Relaxed surfaces of Au (Fm-3m)

Miller indices refer to the conventional cell with roughly a = 4.1 Å. A slab's termination, or an adsorbate's site, needn't be the most stable one. Unless it was free, the lattice is the bulk crystal's, which may come from another functional.

A (111) slab with H added as an adsorbate (Au28H), relaxed in RPBE with the first 14 atoms held:
29
Lattice="-1.4845 7.7139 0 -7.4227 2.5713 0 0 0 21.4927" pbc="T T F"
Au 0 0 5.853
Au -4.454 2.571 5.853
Au -1.485 2.571 5.853
Au -5.938 5.143 5.853
Au -2.969 5.143 5.853
Au -7.423 7.714 5.853
Au -4.454 7.714 5.853
Au -2.969 1.714 8.296
Au -7.423 4.285 8.296
Au -4.454 4.285 8.296
Au -1.485 4.285 8.296
Au -5.938 6.857 8.296
Au -2.969 6.857 8.296
Au -7.423 9.428 8.296
Au -1.486 0.862 10.699
Au -5.922 3.418 10.711
Au -2.972 3.425 10.699
Au -7.44 5.991 10.711
Au -4.453 6.019 10.711
Au -1.485 6 10.696
Au -5.933 8.57 10.699
Au -7.405 2.567 13.14
Au -2.974 5.16 13.14
Au -7.435 7.701 13.14
Au -4.505 2.6 13.224
Au -1.434 2.601 13.224
Au -5.938 5.143 13.156
Au -4.453 7.655 13.224
H -2.969 1.714 13.882

A (111) slab with H added as an adsorbate (Au28H), relaxed in RPBE with the first 14 atoms held:
29
Lattice="-1.4845 7.7139 0 -7.4227 2.5713 0 0 0 21.4927" pbc="T T F"
Au 0 0 5.853
Au -4.454 2.571 5.853
Au -1.485 2.571 5.853
Au -5.938 5.143 5.853
Au -2.969 5.143 5.853
Au -7.423 7.714 5.853
Au -4.454 7.714 5.853
Au -2.969 1.714 8.296
Au -7.423 4.285 8.296
Au -4.454 4.285 8.296
Au -1.485 4.285 8.296
Au -5.938 6.857 8.296
Au -2.969 6.857 8.296
Au -7.423 9.428 8.296
Au -1.485 0.857 10.683
Au -5.953 3.423 10.706
Au -2.957 3.419 10.706
Au -7.433 5.989 10.707
Au -4.451 6.015 10.706
Au -1.488 6.014 10.707
Au -5.924 8.567 10.707
Au -4.488 2.581 13.145
Au -2.96 5.108 13.145
Au -5.912 5.168 13.145
Au -7.423 7.714 13.142
Au -1.482 2.609 13.232
Au -4.488 7.697 13.232
Au -8.876 10.264 13.232
H -1.485 0.857 13.956

A (111) slab with H added as an adsorbate (Au28H), relaxed in RPBE with the first 14 atoms held:
29
Lattice="-1.4845 7.7139 0 -7.4227 2.5713 0 0 0 21.4927" pbc="T T F"
Au 0 0 5.853
Au -4.454 2.571 5.853
Au -1.485 2.571 5.853
Au -5.938 5.143 5.853
Au -2.969 5.143 5.853
Au -7.423 7.714 5.853
Au -4.454 7.714 5.853
Au -2.969 1.714 8.296
Au -7.423 4.285 8.296
Au -4.454 4.285 8.296
Au -1.485 4.285 8.296
Au -5.938 6.857 8.296
Au -2.969 6.857 8.296
Au -7.423 9.428 8.296
Au -1.464 0.843 10.72
Au -5.961 3.418 10.72
Au -2.969 3.428 10.684
Au -7.429 5.998 10.692
Au -4.449 5.995 10.692
Au -1.482 6.025 10.72
Au -5.936 8.577 10.692
Au -4.424 2.557 13.133
Au -1.487 2.604 13.133
Au -2.996 5.124 13.133
Au -5.926 5.159 13.134
Au -7.414 7.695 13.134
Au -4.474 7.716 13.134
Au 0 0 13.22
H 0 0 14.816

A (111) slab with Cl added as an adsorbate (Au28Cl), relaxed in RPBE with the first 14 atoms held:
29
Lattice="-1.4845 7.7139 0 -7.4227 2.5713 0 0 0 21.4927" pbc="T T F"
Au 0 0 5.853
Au -4.454 2.571 5.853
Au -1.485 2.571 5.853
Au -5.938 5.143 5.853
Au -2.969 5.143 5.853
Au -7.423 7.714 5.853
Au -4.454 7.714 5.853
Au -2.969 1.714 8.296
Au -7.423 4.285 8.296
Au -4.454 4.285 8.296
Au -1.485 4.285 8.296
Au -5.938 6.857 8.296
Au -2.969 6.857 8.296
Au -7.423 9.428 8.296
Au -1.494 0.873 10.713
Au -5.91 3.414 10.702
Au -2.978 3.413 10.713
Au -7.449 5.983 10.702
Au -4.455 6.031 10.702
Au -1.485 6 10.657
Au -5.92 8.571 10.713
Au -4.56 2.639 13.145
Au -1.372 2.629 13.145
Au -5.938 5.143 13.134
Au -2.946 5.145 13.095
Au -4.459 7.588 13.145
Au -7.437 7.733 13.095
Au -1.494 7.692 13.095
Cl -2.969 1.714 15.133

A (111) slab with Cl added as an adsorbate (Au28Cl), relaxed in RPBE with the first 14 atoms held:
29
Lattice="-1.4845 7.7139 0 -7.4227 2.5713 0 0 0 21.4927" pbc="T T F"
Au 0 0 5.853
Au -4.454 2.571 5.853
Au -1.485 2.571 5.853
Au -5.938 5.143 5.853
Au -2.969 5.143 5.853
Au -7.423 7.714 5.853
Au -4.454 7.714 5.853
Au -2.969 1.714 8.296
Au -7.423 4.285 8.296
Au -4.454 4.285 8.296
Au -1.485 4.285 8.296
Au -5.938 6.857 8.296
Au -2.969 6.857 8.296
Au -7.423 9.428 8.296
Au -1.485 0.857 10.748
Au -5.955 3.42 10.689
Au -2.953 3.418 10.689
Au -7.442 5.982 10.695
Au -4.453 6.019 10.689
Au -1.49 6.025 10.695
Au -5.914 8.563 10.695
Au -4.456 2.59 13.104
Au -1.472 2.661 13.146
Au -5.921 5.135 13.104
Au -2.984 5.132 13.104
Au -7.423 7.714 13.115
Au -4.537 7.68 13.146
Au -8.836 10.23 13.146
Cl -1.485 0.857 15.2

A (111) slab with Cl added as an adsorbate (Au28Cl), relaxed in RPBE with the first 14 atoms held:
29
Lattice="-1.4845 7.7139 0 -7.4227 2.5713 0 0 0 21.4927" pbc="T T F"
Au 0 0 5.853
Au -4.454 2.571 5.853
Au -1.485 2.571 5.853
Au -5.938 5.143 5.853
Au -2.969 5.143 5.853
Au -7.423 7.714 5.853
Au -4.454 7.714 5.853
Au -2.969 1.714 8.296
Au -7.423 4.285 8.296
Au -4.454 4.285 8.296
Au -1.485 4.285 8.296
Au -5.938 6.857 8.296
Au -2.969 6.857 8.296
Au -7.423 9.428 8.296
Au -1.466 0.843 10.724
Au -5.959 3.419 10.724
Au -2.969 3.428 10.668
Au -7.431 5.997 10.677
Au -4.448 5.994 10.677
Au -1.482 6.023 10.724
Au -5.936 8.579 10.677
Au -4.407 2.545 13.108
Au -1.485 2.624 13.108
Au -3.015 5.116 13.108
Au -5.923 5.169 13.109
Au -7.407 7.688 13.109
Au -4.484 7.713 13.109
Au 0 0 13.166
Cl 0 0 15.559
